Relaxed surfaces of ZnSnP2 (I-42d)

Miller indices refer to the conventional cell with roughly a = 5.6 Å, c = 11.3 Å. A slab's termination, or an adsorbate's site, needn't be the most stable one. Unless it was free, the lattice is the bulk crystal's, which may come from another functional.

A (100) slab (16 P, 8 Sn and 8 Zn atoms), relaxed in r2SCAN+rVV10:
32
Lattice="5.6297 0 0 0 11.288 0 0 0 25.5394" pbc="T T F"
Sn 0.788 4.715 6.832
Zn 0 0.047 8.111
P 4.092 9.754 8.285
P 1.534 1.671 8.374
P 4.695 4.858 8.748
P 0.716 6.375 8.734
Zn 5.387 8.506 9.843
Sn 2.872 0.003 9.858
Zn 2.617 5.674 10.024
Sn 0.052 2.88 10.057
P 4.082 7.073 11.241
P 1.258 9.837 11.201
P 4.184 1.46 11.48
P 1.579 4.185 11.531
Zn 0.042 0.02 12.598
Sn 5.526 5.619 12.76
Sn 2.711 8.491 12.78
Zn 2.857 2.802 12.941
P 4.393 9.925 14.009
P 1.369 1.362 14.059
P 4.073 4.273 14.339
P 1.267 7.037 14.299
Zn 5.432 8.436 15.516
Sn 2.867 11.23 15.482
Sn 0.057 2.819 15.681
Zn 2.573 5.604 15.697
P 3.531 7.734 16.805
P 1.88 9.252 16.791
P 4.349 1.151 17.165
P 1.277 4.356 17.254
Zn 2.815 2.775 17.428
Sn 3.603 9.395 18.707

A (101) slab (24 P, 12 Sn and 12 Zn atoms), relaxed in r2SCAN+rVV10 with the first 22 atoms held:
48
Lattice="6.9066 0 0 -2.3177 10.2819 0 0 0 29.3937" pbc="T T F"
P -0.045 1.562 11.661
P 2.249 6.702 11.661
Zn 4.612 1.024 12.178
Zn 0 6.165 12.178
P 3.408 2.965 12.808
P -1.204 8.106 12.808
Zn 1.159 2.565 13.437
Zn 3.453 7.706 13.437
P 0.057 4.598 13.955
P 2.352 9.739 13.955
Sn 4.612 4.107 14.697
Sn 0 9.247 14.697
P 1.216 1.136 15.327
P 3.51 6.277 15.327
Sn 5.771 0.507 15.956
Sn 1.159 5.648 15.956
P 4.567 2.586 16.699
P -0.045 7.726 16.699
Zn 2.318 2.048 17.216
Zn 4.612 7.189 17.216
P 1.113 3.989 17.846
P 3.408 9.13 17.846
P 5.727 2.24 7.517
P 1.643 6.003 7.852
Zn 6.516 0.21 7.978
Zn 3.72 1.955 8.664
Zn -0.495 6.624 8.673
P 2.17 3.96 8.82
P 4.841 8.518 8.88
Sn 2.33 7.947 9.476
Sn -0.078 3.061 9.636
P 3.538 0.131 10.152
P 5.733 5.191 10.353
Sn -1.099 9.77 10.93
Sn 3.375 4.636 10.962
Zn 5.752 3.721 18.442
Zn 1.175 8.71 18.499
P 2.493 0.519 19.043
P 4.639 5.69 19.09
Sn -2.172 10.237 19.731
Sn 2.275 5.014 19.791
P 1.014 7.162 20.314
P 6.143 2.291 20.359
Sn 3.129 2.116 20.961
Sn -1.239 6.386 21.433
Zn 2.734 8.106 21.368
P 0.786 3.199 21.467
P 4.749 8.88 21.847

A (110) slab (20 P, 10 Sn and 10 Zn atoms), relaxed in r2SCAN+rVV10 with the first 16 atoms held:
40
Lattice="6.9066 0 0 -2.3177 6.5061 0 0 0 32.3715" pbc="T T F"
P 2.34 5.766 13.111
Zn 0 0 13.2
Sn 2.294 3.253 13.2
P -0.057 2.367 13.289
P -1.216 5.62 15.102
Sn 3.453 0 15.191
Zn -1.159 3.253 15.191
P 3.499 2.512 15.279
P 0.045 2.512 17.092
Sn 0 0 17.181
Zn 2.294 3.253 17.181
P 2.237 5.62 17.27
P 3.396 2.367 19.082
Zn 3.453 0 19.171
Sn -1.159 3.253 19.171
P -1.113 5.766 19.26
P 3.347 2.632 6.983
P -1.305 5.725 7.053
Sn 3.177 0.313 7.634
Zn 5.398 3.447 7.672
P 0.048 2.532 9.14
Zn 2.336 3.203 9.094
Sn 6.875 0.019 9.196
P 2.233 5.579 9.302
P 3.392 2.382 11.098
Zn 3.44 0.005 11.226
Sn -1.159 3.27 11.225
P -1.132 5.784 11.292
Zn 6.894 0.005 21.146
Sn 2.294 3.27 21.147
P 2.321 5.784 21.08
P -0.061 2.382 21.273
P -1.22 5.579 23.069
Sn 3.422 0.019 23.175
P 3.502 2.532 23.232
Zn -1.118 3.203 23.277
Sn 6.631 0.313 24.737
Zn 1.944 3.447 24.7
P 2.148 5.725 25.319
P -0.106 2.632 25.388

A (100) slab (24 P, 12 Sn and 12 Zn atoms), relaxed in r2SCAN+rVV10 with the first 20 atoms held:
48
Lattice="5.6297 0 0 0 11.288 0 0 0 31.4206" pbc="T T F"
P 1.407 1.411 12.77
P 4.097 4.233 12.895
P 4.348 9.877 12.895
P 1.407 7.055 13.021
Sn 2.815 0 14.303
Sn 0 2.822 14.303
Zn 2.815 5.644 14.303
Zn 0 8.466 14.303
P 4.222 7.055 15.585
P 1.533 4.233 15.71
P 1.282 9.877 15.71
P 4.222 1.411 15.836
Zn 0 0 17.118
Zn 2.815 2.822 17.118
Sn 0 5.644 17.118
Sn 2.815 8.466 17.118
P 1.407 1.411 18.399
P 4.097 4.233 18.525
P 4.348 9.877 18.525
P 1.407 7.055 18.651
P 2.227 1.872 7.203
P 3.744 3.502 7.248
Sn 3.257 11.147 8.632
Sn 0.119 2.645 8.67
Zn 3.16 5.086 8.867
Zn 5.085 9.103 9.066
P 4.169 7.045 9.824
P 1.365 10.013 10.007
P 1.436 4.232 10.125
P 4.313 1.385 10.329
Sn 2.751 8.47 11.45
Zn 2.822 2.812 11.474
Sn 5.597 5.697 11.484
Zn 0.055 11.265 11.534
Sn 2.848 0.053 19.937
Zn 2.76 5.621 19.887
Zn 5.622 8.456 19.947
Sn 0.064 2.826 19.971
P 4.132 7.029 21.092
P 1.379 9.876 21.296
P 1.45 4.369 21.414
P 4.276 1.401 21.597
Zn 3.36 3.459 22.355
Zn 5.285 10.73 22.554
Sn 5.187 5.503 22.789
Sn 2.696 8.289 22.751
P 0.588 7.516 24.218
P 4.7 9.146 24.173
